Relaxed crystal structures

CsLaHf2S6 (P-31m), relaxed in r2SCAN:
{"group": "P-31m", "cell": {"a": 6.693, "c": 8.535}, "sites": [["La", "1a", 0, 0, 0], ["Cs", "1b", 0, 0, 0.5], ["Hf", "2c", "1/3", "2/3", 0], ["S", "6k", 0.368, 0, 0.169]]}

CsLaHf2S6 (C2/m), relaxed in r2SCAN:
{"group": "C2/m", "cell": {"a": 6.737, "b": 11.593, "c": 9.547, "beta": 116.75}, "sites": [["La", "2a", 0, 0, 0], ["Cs", "2c", 0, 0, 0.5], ["Hf", "4g", 0, 0.3332, 0], ["S", "4i", 0.4743, 0, 0.1677], ["S", "8j", 0.9219, 0.184, 0.1685]]}

KLaHf2S6 (C2/m), relaxed in r2SCAN:
{"group": "C2/m", "cell": {"a": 6.744, "b": 11.562, "c": 8.854, "beta": 119.46}, "sites": [["La", "2a", 0, 0, 0], ["K", "2c", 0, 0, 0.5], ["Hf", "4g", 0, 0.333, 0], ["S", "4i", 0.4875, 0, 0.1857], ["S", "8j", 0.934, 0.1835, 0.1866]]}

NaLaHf2S6 (C2/m), relaxed in r2SCAN:
{"group": "C2/m", "cell": {"a": 6.759, "b": 11.523, "c": 8.062, "beta": 123.27}, "sites": [["La", "2a", 0, 0, 0], ["Na", "2c", 0, 0, 0.5], ["Hf", "4g", 0, 0.3326, 0], ["S", "4i", 0.5074, 0, 0.2132], ["S", "8j", 0.952, 0.1828, 0.2134]]}

TlLaHf2S6 (C2/m), relaxed in r2SCAN:
{"group": "C2/m", "cell": {"a": 6.741, "b": 11.573, "c": 8.722, "beta": 119.13}, "sites": [["La", "2a", 0, 0, 0], ["Tl", "2c", 0, 0, 0.5], ["Hf", "4g", 0, 0.3333, 0], ["S", "4i", 0.486, 0, 0.188], ["S", "8j", 0.9321, 0.1837, 0.1887]]}

KLaPt2S6 (C2/m), relaxed in r2SCAN:
{"group": "C2/m", "cell": {"a": 6.394, "b": 10.796, "c": 8.756, "beta": 115.68}, "sites": [["La", "2a", 0, 0, 0], ["K", "2c", 0, 0, 0.5], ["Pt", "4g", 0, 0.3324, 0], ["S", "4i", 0.491, 0, 0.1795], ["S", "8j", 0.9102, 0.1939, 0.1823]]}

KLaTi2S6 (C2/m), relaxed in r2SCAN:
{"group": "C2/m", "cell": {"a": 6.54, "b": 11.17, "c": 8.761, "beta": 118.13}, "sites": [["La", "2a", 0, 0, 0], ["K", "2c", 0, 0, 0.5], ["Ti", "4g", 0, 0.3335, 0], ["S", "4i", 0.493, 0, 0.1801], ["S", "8j", 0.9208, 0.19, 0.1814]]}

KLaZr2S6 (C2/m), relaxed in r2SCAN:
{"group": "C2/m", "cell": {"a": 6.794, "b": 11.646, "c": 8.868, "beta": 119.87}, "sites": [["La", "2a", 0, 0, 0], ["K", "2c", 0, 0, 0.5], ["Zr", "4g", 0, 0.333, 0], ["S", "4i", 0.4863, 0, 0.1867], ["S", "8j", 0.9369, 0.1819, 0.1876]]}

KLaHf2S6 (C2/m), relaxed in PBEsol:
{"group": "C2/m", "cell": {"a": 6.667, "b": 11.426, "c": 8.786, "beta": 119.34}, "sites": [["La", "2a", 0, 0, 0], ["K", "2c", 0, 0, 0.5], ["Hf", "4g", 0, 0.333, 0], ["S", "4i", 0.4871, 0, 0.1871], ["S", "8j", 0.9353, 0.1831, 0.1878]]}
